Relaxed structures: Fm-3m NaF(100) on P42/nmc HgI2(001)

2 cells of NaF(100) on 1 of HgI2(001), with [010] along [100]; the film is strained by −3.1% and −3.1% in the plane and +1.2% along its normal. The learned potential PET-MAD placed the film on the substrate, for up to three pairs of terminations. DFT then relaxed up to 6 Å on each side of the interface, with the rest of the substrate held and the rest of the film rigid, and the same atoms of each slab alone.

The interface (16 F, 4 Hg, 8 I and 16 Na atoms), relaxed in r2SCAN+rVV10:
44
Lattice="4.4026 0 0 0 4.4026 0 0 0 56" pbc="T T F"
I 2.215 4.402 7.118
Hg 0.015 4.395 8.889
I 0.012 2.2 10.655
I 2.201 0 13.302
Hg 2.201 2.201 15.072
I 0 2.201 16.842
I 2.201 0 19.587
Hg 0 0 21.357
I 0 2.201 23.127
I 2.179 4.4 25.829
Hg 2.182 2.198 27.595
I 4.383 2.198 29.357
F 2.181 2.148 32.626
Na 4.382 2.148 32.709
Na 2.18 4.349 32.654
F 4.382 4.349 32.673
Na 2.181 2.148 34.981
F 4.382 2.149 34.991
F 2.18 4.35 34.974
Na 4.382 4.351 34.991
F 2.181 2.15 37.297
Na 4.382 2.15 37.309
Na 2.18 4.351 37.304
F 4.382 4.351 37.301
Na 2.181 2.15 39.62
F 4.382 2.15 39.62
F 2.181 4.351 39.62
Na 4.382 4.351 39.62
F 2.181 2.15 41.921
Na 4.382 2.15 41.921
Na 2.181 4.351 41.921
F 4.382 4.351 41.921
Na 2.181 2.15 44.223
F 4.382 2.15 44.223
F 2.181 4.351 44.223
Na 4.382 4.351 44.223
F 2.188 2.154 46.532
Na 4.388 2.154 46.541
Na 2.187 4.355 46.541
F 4.389 4.356 46.532
Na 2.181 2.149 48.837
Na 4.382 4.35 48.837
F 4.383 2.149 48.88
F 2.182 4.351 48.88

The strained slab of Fm-3m NaF(100) alone (16 F and 16 Na atoms), relaxed in r2SCAN+rVV10:
32
Lattice="4.4026 0 0 0 4.4026 0 0 0 30.24" pbc="T T F"
F 2.18 2.149 7.021
Na 4.382 2.149 7.038
Na 2.18 4.351 7.033
F 4.381 4.351 7.017
F 4.381 2.15 9.348
Na 2.18 2.15 9.347
F 2.18 4.351 9.347
Na 4.381 4.351 9.339
F 2.183 2.151 11.664
Na 4.384 2.151 11.663
Na 2.182 4.352 11.663
F 4.384 4.352 11.662
Na 2.182 2.152 13.979
F 4.383 2.152 13.979
F 2.182 4.353 13.979
Na 4.383 4.353 13.979
F 2.182 2.152 16.28
Na 4.383 2.152 16.28
Na 2.182 4.353 16.28
F 4.383 4.353 16.28
Na 2.182 2.152 18.582
F 4.383 2.152 18.582
F 2.182 4.353 18.582
Na 4.383 4.353 18.582
F 2.189 2.156 20.891
Na 4.389 2.156 20.9
Na 2.187 4.357 20.9
F 4.39 4.358 20.891
Na 2.182 2.151 23.196
F 4.384 2.151 23.238
F 2.183 4.353 23.238
Na 4.383 4.352 23.196
